Relaxed surfaces of RhHg3 (Cmmm)

Miller indices refer to the conventional cell with roughly a = 4.5 Å, b = 16.7 Å, c = 4.6 Å. A slab's termination, or an adsorbate's site, needn't be the most stable one. Unless it was free, the lattice is the bulk crystal's, which may come from another functional.

A (010) slab (12 Hg and 4 Rh atoms), relaxed in r2SCAN+rVV10:
16
Lattice="4.441 0 0 0 4.5296 0 0 0 29.1079" pbc="T T F"
Hg 0 0 7.253
Hg 2.221 2.265 7.278
Rh 2.221 0 8.758
Hg 0 0 10.344
Hg 2.221 2.265 10.323
Rh 2.221 0 11.84
Hg 2.221 2.265 13.371
Hg 0 0 13.462
Hg 2.221 0 15.646
Hg 0 2.265 15.737
Rh 0 0 17.268
Hg 2.221 0 18.764
Hg 0 2.265 18.785
Rh 0 0 20.35
Hg 0 2.265 21.83
Hg 2.221 0 21.855
